Relaxed structures: I-43d Sc4C3(110) on Fd-3m Ge(110)

2 cells of Sc4C3(110) on 3 of Ge(110), with [001] along [1-1-2]; the film is strained by −3.7% and −3.7% in the plane and +2.4% along its normal. The learned potential PET-MAD placed the film on the substrate, for up to three pairs of terminations. DFT then relaxed up to 6 Å on each side of the interface, with the rest of the substrate held and the rest of the film rigid, and the same atoms of each slab alone.

The interface (54 C, 66 Ge, 6 H and 72 Sc atoms), relaxed in r2SCAN+rVV10:
198
Lattice="4.0008 5.658 0 -8.0016 5.658 0 0 0 60.48" pbc="T T F"
H 0.011 1.942 7.307
H -6 5.136 7.303
H -1.999 5.136 7.303
H 2.002 5.136 7.303
H -3.99 7.6 7.307
H 0.011 7.6 7.307
Ge -3.997 2.852 8.549
Ge 0.004 2.852 8.549
Ge -1.997 4.229 8.549
Ge 2.004 4.229 8.549
Ge -3.997 8.509 8.549
Ge -1.997 9.887 8.549
Ge 0.004 1.418 10.52
Ge -5.998 5.659 10.521
Ge -1.997 5.659 10.521
Ge 2.004 5.659 10.521
Ge -3.997 7.076 10.52
Ge 0.004 7.076 10.52
Ge -3.999 2.829 12.523
Ge 0.002 2.829 12.523
Ge -5.999 4.246 12.522
Ge -1.998 4.246 12.522
Ge 2.003 4.246 12.522
Ge -3.999 8.487 12.523
Ge 0 1.415 14.523
Ge -6.001 5.658 14.523
Ge -2 5.658 14.523
Ge 2 5.658 14.523
Ge -4.001 7.072 14.523
Ge 0 7.072 14.523
Ge -4.001 2.829 16.524
Ge 0 2.829 16.524
Ge -6.001 4.244 16.524
Ge -2 4.244 16.524
Ge 2 4.244 16.524
Ge -4.001 8.487 16.524
Ge 0 1.415 18.524
Ge -6.001 5.658 18.524
Ge -2 5.658 18.524
Ge 2 5.658 18.524
Ge -4.001 7.072 18.524
Ge 0 7.072 18.524
Ge -4.001 2.829 20.525
Ge 0 2.829 20.525
Ge -6.001 4.244 20.525
Ge -2 4.244 20.525
Ge 2 4.244 20.525
Ge -4.001 8.487 20.525
Ge 0 1.415 22.525
Ge -6.001 5.658 22.525
Ge -2 5.658 22.525
Ge 2 5.658 22.525
Ge -4.001 7.072 22.525
Ge 0 7.072 22.525
Ge -2.005 4.171 24.428
Ge 0.025 2.833 24.461
Ge -4.077 2.883 24.507
Ge -3.995 8.437 24.541
Ge -6.059 4.339 24.608
Ge 2.015 4.278 24.626
Ge 0.007 1.573 26.533
Ge -1.752 5.372 26.5
Ge -3.795 6.881 26.502
Ge -0.07 7.152 26.51
Ge 1.975 5.841 26.629
Ge -6.059 5.642 26.812
Ge -2.968 8.859 27.842
Ge -0.698 3.452 27.973
Ge 1.362 4.733 28.793
Ge -0.89 7.854 28.777
Ge -4.948 8.845 29.358
Ge -3.654 4.214 29.693
Sc -6.904 5.186 29.916
Sc -1.112 5.185 29.981
Sc -1.624 1.647 30.054
Sc -3.486 6.946 30.266
C 0.979 5.538 30.608
C -4.949 5.212 30.822
C -2.28 3.427 31.211
C -4.151 9.067 31.184
C 0.045 0.996 31.391
C -1.993 6.579 31.852
Sc -6.228 7.98 31.912
Sc -0.28 7.959 31.862
Sc 2.795 5.094 32.279
Sc -3.264 4.967 32.557
Sc -0.127 5.128 32.616
Sc -6.153 5.093 32.676
Sc -1.301 2.478 32.951
Sc -3.28 8.122 33.005
C 0.944 6.833 33.431
C -5.104 6.851 33.476
C 0.897 3.469 33.696
C -1.076 9.141 33.76
C -4.008 10.349 34.287
C -2.014 4.639 34.41
Sc -1.294 6.739 34.648
Sc 0.725 1.111 34.696
Sc -3.275 2.963 35.107
Sc -5.279 8.673 35.058
Sc -4.26 5.836 35.225
Sc 1.765 5.831 35.173
Sc -0.3 3.908 35.601
Sc -2.305 9.562 35.6
C -1.008 1.838 35.894
C -3.008 7.496 35.894
C -6.04 6.403 36.459
C -0.039 6.403 36.459
C -4.023 3.962 37.02
C 1.978 3.962 37.02
Sc -2.294 5.329 37.252
Sc 3.708 5.329 37.252
Sc 0.822 2.217 37.741
Sc -1.178 7.875 37.741
Sc -2.179 2.218 37.776
Sc -4.18 7.876 37.776
Sc -5.293 5.327 38.265
Sc 0.708 5.327 38.265
C -1.024 3.964 38.494
C -3.024 9.622 38.494
C -1.044 0.74 39.059
C -3.044 6.397 39.059
C -6.014 7.498 39.627
C -0.013 7.498 39.627
Sc -3.3 3.923 39.86
Sc 2.701 3.923 39.86
Sc -7.274 5.826 40.345
Sc -1.273 5.826 40.345
Sc -0.271 2.997 40.382
Sc -2.271 8.655 40.382
Sc -4.302 6.753 40.869
Sc 1.699 6.753 40.869
C -5.009 4.667 41.104
C 0.993 4.667 41.104
C -2.039 3.574 41.669
C -4.04 9.232 41.669
C -0.022 1.133 42.231
C -2.023 6.791 42.231
Sc 1.707 2.5 42.463
Sc -0.293 8.158 42.463
Sc -6.18 5.047 42.987
Sc -3.179 5.046 42.952
Sc -0.179 5.047 42.987
Sc 2.822 5.046 42.952
Sc -1.292 2.498 43.475
Sc -3.292 8.156 43.475
C -5.024 6.793 43.705
C 0.977 6.793 43.705
C -5.045 3.568 44.269
C 0.957 3.568 44.269
C -2.014 4.669 44.838
C -4.014 10.327 44.838
Sc 0.701 1.094 45.071
Sc -1.3 6.752 45.071
Sc -3.273 2.997 45.555
Sc -4.272 5.826 45.593
Sc 1.73 5.826 45.593
Sc -5.274 8.655 45.555
Sc -0.301 3.924 46.08
Sc -2.301 9.582 46.08
C -1.008 1.838 46.315
C -3.008 7.496 46.315
C -6.04 6.403 46.88
C -0.039 6.403 46.88
C -4.023 3.962 47.441
C 1.978 3.962 47.441
Sc -2.294 5.329 47.673
Sc 3.708 5.329 47.673
Sc 0.822 2.25 48.132
Sc -1.178 7.908 48.132
Sc -2.18 2.22 48.232
Sc -4.181 7.878 48.232
Sc -5.289 5.351 48.647
Sc 0.712 5.351 48.647
C -1.021 3.97 48.954
C -3.021 9.628 48.954
C -3.138 6.329 49.573
C 2.863 6.329 49.573
C -5.923 7.456 49.847
C 0.078 7.456 49.847
Sc -3.348 3.919 50.314
Sc 2.653 3.919 50.314
Sc -7.232 5.895 50.65
Sc -1.231 5.895 50.65
Sc -0.31 2.918 50.906
Sc -2.31 8.576 50.906
Sc -4.496 6.73 51.431
Sc 1.505 6.73 51.431
C -5.21 4.598 51.757
C 0.791 4.598 51.757
C -2.167 3.388 52.091
C -4.167 9.046 52.091
C 0.778 1.284 52.599
C -1.222 6.942 52.599
Sc -4.159 3.126 53.052
Sc 1.842 3.126 53.052
Sc -6.916 4.932 53.219
Sc -0.915 4.932 53.219

The strained slab of I-43d Sc4C3(110) alone (54 C and 72 Sc atoms), relaxed in r2SCAN+rVV10:
126
Lattice="4.0008 5.658 0 -8.0016 5.658 0 0 0 38.4" pbc="T T F"
Sc -7.158 5.122 7.63
Sc -1.157 5.122 7.63
Sc -1.721 1.492 7.704
Sc -3.721 7.15 7.704
C -5.218 5.7 8.281
C 0.784 5.7 8.281
C -2.165 3.386 8.722
C -4.165 9.044 8.722
C -0.072 0.916 9.044
C -2.073 6.574 9.044
Sc -6.208 7.846 9.355
Sc -0.207 7.846 9.355
Sc -3.329 4.98 9.906
Sc 2.673 4.98 9.906
Sc -6.214 5.069 10.228
Sc -0.213 5.069 10.228
Sc -1.272 2.408 10.495
Sc -3.272 8.066 10.495
C -5.126 6.817 11.038
C 0.876 6.817 11.038
C 0.904 3.441 11.228
C -1.096 9.099 11.228
C -2.028 4.684 11.859
C -4.028 10.342 11.859
Sc 0.724 1.109 12.236
Sc -1.277 6.767 12.236
Sc -3.273 2.992 12.604
Sc -5.274 8.65 12.604
Sc -4.25 5.828 12.744
Sc 1.751 5.829 12.744
Sc -0.315 3.903 13.121
Sc -2.315 9.561 13.121
C -1.019 1.842 13.437
C -3.02 7.5 13.437
C -6.052 6.406 14.002
C -0.051 6.406 14.002
C -4.035 3.966 14.563
C 1.966 3.966 14.563
Sc -2.305 5.333 14.795
Sc 3.696 5.333 14.795
Sc -2.191 2.221 15.32
Sc 0.81 2.221 15.285
Sc -4.191 7.879 15.32
Sc -1.19 7.879 15.285
Sc -5.304 5.331 15.808
Sc 0.697 5.331 15.808
C -1.035 3.967 16.038
C -3.035 9.626 16.038
C -3.056 6.401 16.602
C 2.945 6.401 16.602
C -6.026 7.502 17.171
C -0.025 7.502 17.171
Sc -3.312 3.927 17.404
Sc 2.689 3.927 17.404
Sc -0.282 3 17.926
Sc -7.286 5.83 17.888
Sc -1.284 5.83 17.888
Sc -2.283 8.658 17.926
Sc -4.313 6.757 18.413
Sc 1.688 6.757 18.413
C -5.02 4.671 18.648
C 0.981 4.671 18.648
C -2.051 3.577 19.213
C -4.051 9.235 19.213
C -0.034 1.137 19.774
C -2.034 6.795 19.774
Sc 1.696 2.504 20.006
Sc -0.305 8.162 20.006
Sc -3.191 5.05 20.495
Sc 2.811 5.05 20.495
Sc -6.192 5.05 20.53
Sc -0.19 5.05 20.53
Sc -1.304 2.502 21.019
Sc -3.304 8.16 21.019
C -5.036 6.796 21.248
C 0.965 6.796 21.248
C 0.945 3.572 21.813
C -1.055 9.23 21.813
C -2.025 4.673 22.382
C -4.026 10.331 22.382
Sc 0.689 1.098 22.614
Sc -1.311 6.756 22.614
Sc -3.285 3.001 23.099
Sc -4.283 5.829 23.136
Sc 1.718 5.829 23.136
Sc -5.285 8.659 23.099
Sc -0.313 3.928 23.623
Sc -2.313 9.586 23.623
C -1.019 1.842 23.858
C -3.02 7.5 23.858
C -6.052 6.406 24.423
C -0.051 6.406 24.423
C -4.035 3.966 24.985
C 1.966 3.966 24.985
Sc -2.305 5.333 25.217
Sc 3.696 5.333 25.217
Sc 0.81 2.254 25.675
Sc -1.19 7.912 25.675
Sc -2.192 2.224 25.775
Sc -4.192 7.882 25.775
Sc -5.301 5.355 26.19
Sc 0.7 5.355 26.19
C -1.032 3.974 26.498
C -3.033 9.632 26.498
C -3.15 6.333 27.117
C 2.851 6.333 27.117
C -5.935 7.459 27.39
C 0.066 7.459 27.39
Sc -3.359 3.923 27.857
Sc 2.642 3.923 27.857
Sc -7.244 5.898 28.193
Sc -1.243 5.898 28.193
Sc -0.321 2.922 28.45
Sc -2.322 8.58 28.45
Sc -4.508 6.734 28.974
Sc 1.493 6.734 28.974
C -5.222 4.602 29.3
C 0.779 4.602 29.3
C -2.178 3.391 29.635
C -4.179 9.049 29.635
C 0.767 1.288 30.143
C -1.234 6.946 30.143
Sc -4.171 3.13 30.595
Sc 1.83 3.13 30.595
Sc -6.928 4.936 30.763
Sc -0.926 4.936 30.763

The interface (54 C, 66 Ge, 6 H and 72 Sc atoms), relaxed in r2SCAN+rVV10:
198
Lattice="4.0008 5.658 0 -8.0016 5.658 0 0 0 60.48" pbc="T T F"
H 0.011 1.942 7.276
H -6 5.136 7.272
H -1.999 5.136 7.272
H 2.002 5.136 7.272
H -3.99 7.6 7.276
H 0.011 7.6 7.276
Ge -3.997 2.852 8.518
Ge 0.004 2.852 8.518
Ge -1.997 4.229 8.518
Ge 2.004 4.229 8.518
Ge -3.997 8.509 8.518
Ge -1.997 9.887 8.518
Ge 0.004 1.418 10.489
Ge -5.998 5.659 10.489
Ge -1.997 5.659 10.489
Ge 2.004 5.659 10.489
Ge -3.997 7.076 10.489
Ge 0.004 7.076 10.489
Ge -3.999 2.829 12.492
Ge 0.002 2.829 12.492
Ge -5.999 4.246 12.491
Ge -1.998 4.246 12.491
Ge 2.003 4.246 12.491
Ge -3.999 8.487 12.492
Ge 0 1.415 14.492
Ge -6.001 5.658 14.492
Ge -2 5.658 14.492
Ge 2 5.658 14.492
Ge -4.001 7.072 14.492
Ge 0 7.072 14.492
Ge -4.001 2.829 16.493
Ge 0 2.829 16.493
Ge -6.001 4.244 16.493
Ge -2 4.244 16.493
Ge 2 4.244 16.493
Ge -4.001 8.487 16.493
Ge 0 1.415 18.493
Ge -6.001 5.658 18.493
Ge -2 5.658 18.493
Ge 2 5.658 18.493
Ge -4.001 7.072 18.493
Ge 0 7.072 18.493
Ge -4.001 2.829 20.493
Ge 0 2.829 20.493
Ge -6.001 4.244 20.493
Ge -2 4.244 20.493
Ge 2 4.244 20.493
Ge -4.001 8.487 20.493
Ge 0 1.415 22.494
Ge -6.001 5.658 22.494
Ge -2 5.658 22.494
Ge 2 5.658 22.494
Ge -4.001 7.072 22.494
Ge 0 7.072 22.494
Ge -2.047 4.217 24.45
Ge -0.014 2.849 24.535
Ge 1.967 4.291 24.481
Ge -4.072 8.507 24.454
Ge -0.068 8.49 24.504
Ge -2.073 9.923 24.537
Ge -2.125 5.685 26.37
Ge -4.13 7.079 26.407
Ge 1.956 5.704 26.474
Ge -0.1 7.099 26.532
Ge -0.032 1.458 26.596
Ge -6.079 5.591 26.642
Ge -2.294 4.353 28.401
Ge -0.074 3.191 28.534
Ge -4.126 8.275 28.522
Ge 2.073 4.462 28.575
Ge -0.065 8.307 28.734
Ge -2.147 9.748 28.749
Sc -0.324 5.629 29.825
Sc -6.227 7.15 30.064
Sc -1.339 1.197 30.21
Sc -3.523 6.033 30.397
C -6.395 4.889 30.533
C -0.01 3.031 30.598
C -7.53 5.675 31.115
C -1.596 6.046 31.458
C 1.393 7.125 31.945
C -4.748 7.173 31.867
Sc -3.977 9.209 31.869
Sc -1.868 3.615 31.972
Sc -0.727 8.168 32.179
Sc 1.171 2.611 32.599
Sc -5.715 5.325 32.588
Sc 0.256 5.405 32.683
Sc -0.768 0.615 33.006
C -3.655 4.295 33.206
Sc -2.877 6.461 33.192
C 2.441 4.25 33.368
C -2.582 8.813 33.677
C -0.618 3.227 33.803
C -6.622 6.428 34.374
Sc -2.851 2.116 34.548
C -0.55 6.382 34.474
Sc -4.892 7.794 34.618
Sc -1.735 4.648 35.144
Sc -3.716 10.288 35.069
Sc -4.717 4.65 35.172
Sc 1.294 4.667 35.213
Sc 0.132 2.12 35.611
Sc -1.828 7.802 35.592
C -3.563 6.421 35.858
C 2.438 6.421 35.858
C -3.584 3.198 36.423
C -5.584 8.856 36.423
C -0.555 4.286 36.984
C -2.556 9.944 36.984
Sc -5.845 6.372 37.216
Sc 0.156 6.372 37.216
Sc -1.816 2.615 37.706
Sc -2.815 5.443 37.741
Sc 3.186 5.443 37.741
Sc -3.816 8.273 37.706
Sc -4.847 3.544 38.229
Sc 1.155 3.544 38.229
C 0.447 1.457 38.459
C -1.554 7.115 38.459
C -4.587 6.021 39.023
C 1.414 6.021 39.023
C -2.56 3.587 39.592
C -4.56 9.245 39.592
Sc -6.834 4.955 39.825
Sc -0.833 4.955 39.825
Sc -0.716 1.844 40.347
Sc -5.717 7.5 40.309
Sc -2.717 7.502 40.347
Sc 0.285 7.5 40.309
Sc -3.833 4.954 40.834
Sc 2.168 4.954 40.834
C 0.438 3.592 41.069
C -1.563 9.25 41.069
C -7.584 6.027 41.634
C -1.583 6.027 41.634
C -4.556 7.115 42.195
C 1.445 7.115 42.195
Sc -1.844 3.543 42.427
Sc -3.844 9.201 42.427
Sc -5.817 5.444 42.916
Sc 0.185 5.444 42.916
Sc 1.186 2.614 42.951
Sc -0.815 8.272 42.951
Sc -0.846 0.715 43.44
Sc -2.846 6.373 43.44
C -3.554 4.286 43.669
C 2.447 4.286 43.669
C -0.586 3.192 44.234
C -2.587 8.85 44.234
C -6.56 6.417 44.803
C -0.559 6.417 44.803
Sc -2.834 2.126 45.035
Sc -4.834 7.784 45.035
Sc -1.716 4.671 45.52
Sc -3.716 10.329 45.52
Sc -4.717 4.673 45.557
Sc 1.284 4.673 45.557
Sc 0.168 2.125 46.044
Sc -1.832 7.783 46.044
C -3.563 6.421 46.279
C 2.438 6.421 46.279
C -3.584 3.198 46.844
C -5.584 8.856 46.844
C -0.555 4.286 47.406
C -2.556 9.944 47.406
Sc -5.845 6.372 47.638
Sc 0.156 6.372 47.638
Sc -1.819 2.619 48.052
Sc -3.819 8.277 48.052
Sc -2.831 5.421 48.162
Sc 3.17 5.421 48.162
Sc -4.8 3.533 48.653
Sc 1.201 3.533 48.653
C 0.4 1.484 48.789
C -1.601 7.142 48.789
C -4.6 5.963 49.465
C 1.402 5.963 49.465
C -2.588 3.544 49.913
C -4.589 9.202 49.913
Sc -6.816 4.884 50.239
Sc -0.815 4.884 50.239
Sc -0.827 1.863 50.545
Sc -2.827 7.521 50.545
Sc -5.774 7.524 50.988
Sc 0.228 7.524 50.988
Sc -3.697 4.906 51.33
Sc 2.304 4.906 51.33
C 0.438 3.553 51.68
C -1.563 9.211 51.68
C -7.575 6.102 51.896
C -1.574 6.102 51.896
C -4.438 6.703 52.559
C 1.563 6.703 52.559
Sc -5.975 5.28 53.104
Sc 0.026 5.28 53.104
Sc -0.557 1.796 53.198
Sc -2.558 7.454 53.198

The strained slab of I-43d Sc4C3(110) alone (54 C and 72 Sc atoms), relaxed in r2SCAN+rVV10:
126
Lattice="4.0008 5.658 0 -8.0016 5.658 0 0 0 38.4" pbc="T T F"
Sc -6.152 5.711 7.614
Sc -0.151 5.711 7.614
Sc -1.056 1.748 7.699
Sc -3.056 7.405 7.699
C -0.228 3.666 8.239
C -2.228 9.324 8.239
C 0.242 0.492 8.891
C -1.758 6.15 8.891
C -4.816 7.197 9.06
C 1.186 7.197 9.06
Sc -2.191 3.783 9.46
Sc -4.191 9.441 9.46
Sc 0.998 2.663 9.816
Sc -1.003 8.32 9.816
Sc -5.985 5.414 10.255
Sc 0.016 5.414 10.255
Sc -1.175 0.839 10.555
Sc -3.175 6.497 10.555
C -3.832 4.371 10.903
C 2.17 4.371 10.903
C -0.878 3.293 11.303
C -2.878 8.951 11.303
C -6.762 6.51 11.977
C -0.761 6.51 11.977
Sc -3.113 2.3 12.189
Sc -5.114 7.958 12.189
Sc -1.969 4.781 12.644
Sc -3.97 10.439 12.644
Sc -4.946 4.798 12.787
Sc 1.055 4.798 12.787
Sc -0.091 2.254 13.115
Sc -2.091 7.912 13.115
C -3.796 6.554 13.434
C 2.205 6.554 13.434
C -3.816 3.331 13.999
C 2.185 3.331 13.999
C -0.788 4.419 14.561
C -2.789 10.077 14.561
Sc -6.077 6.505 14.793
Sc -0.076 6.505 14.793
Sc -2.048 2.747 15.282
Sc -3.048 5.576 15.317
Sc 2.954 5.576 15.317
Sc -4.049 8.405 15.282
Sc -5.079 3.677 15.806
Sc 0.922 3.677 15.806
C 0.214 1.59 16.035
C -1.787 7.248 16.035
C -4.82 6.154 16.6
C 1.181 6.154 16.6
C -2.792 3.72 17.168
C -4.793 9.378 17.168
Sc -7.067 5.088 17.401
Sc -1.066 5.088 17.401
Sc -0.949 1.977 17.923
Sc -5.949 7.633 17.886
Sc -2.949 7.635 17.923
Sc 0.052 7.633 17.886
Sc -4.065 5.087 18.41
Sc 1.936 5.087 18.41
C 0.205 3.725 18.645
C -1.795 9.383 18.645
C 0.185 0.502 19.21
C -1.816 6.16 19.21
C -4.789 7.248 19.772
C 1.212 7.248 19.772
Sc -2.077 3.676 20.003
Sc -4.077 9.334 20.003
Sc 0.953 2.747 20.528
Sc -6.049 5.576 20.493
Sc -0.048 5.576 20.493
Sc -1.047 8.405 20.528
Sc -1.079 0.848 21.016
Sc -3.079 6.506 21.016
C -3.787 4.419 21.246
C 2.214 4.419 21.246
C -0.819 3.325 21.81
C -2.819 8.983 21.81
C -6.793 6.549 22.379
C -0.792 6.549 22.379
Sc -3.066 2.259 22.612
Sc -5.067 7.917 22.612
Sc -4.95 4.806 23.134
Sc -1.948 4.804 23.096
Sc 1.051 4.806 23.134
Sc -3.949 10.462 23.096
Sc -0.065 2.258 23.621
Sc -2.065 7.916 23.621
C -3.796 6.554 23.856
C 2.205 6.554 23.856
C -3.816 3.331 24.421
C 2.185 3.331 24.421
C -0.788 4.419 24.982
C -2.789 10.077 24.982
Sc -6.077 6.505 25.214
Sc -0.076 6.505 25.214
Sc -2.052 2.752 25.628
Sc -4.052 8.41 25.628
Sc -3.064 5.554 25.738
Sc 2.938 5.554 25.738
Sc -5.033 3.666 26.229
Sc 0.968 3.666 26.229
C 0.167 1.617 26.366
C -1.833 7.275 26.366
C -4.832 6.096 27.042
C 1.169 6.096 27.042
C -2.821 3.677 27.49
C -4.821 9.335 27.49
Sc -7.049 5.017 27.815
Sc -1.047 5.017 27.815
Sc -1.059 1.996 28.122
Sc -3.06 7.654 28.122
Sc -6.006 7.657 28.564
Sc -0.005 7.657 28.564
Sc -3.93 5.039 28.906
Sc 2.071 5.039 28.906
C 0.205 3.686 29.256
C -1.795 9.344 29.256
C 0.194 0.577 29.473
C -1.806 6.235 29.473
C -4.67 6.836 30.135
C 1.331 6.836 30.135
Sc -6.208 5.413 30.68
Sc -0.206 5.413 30.68
Sc -0.79 1.929 30.775
Sc -2.79 7.587 30.775
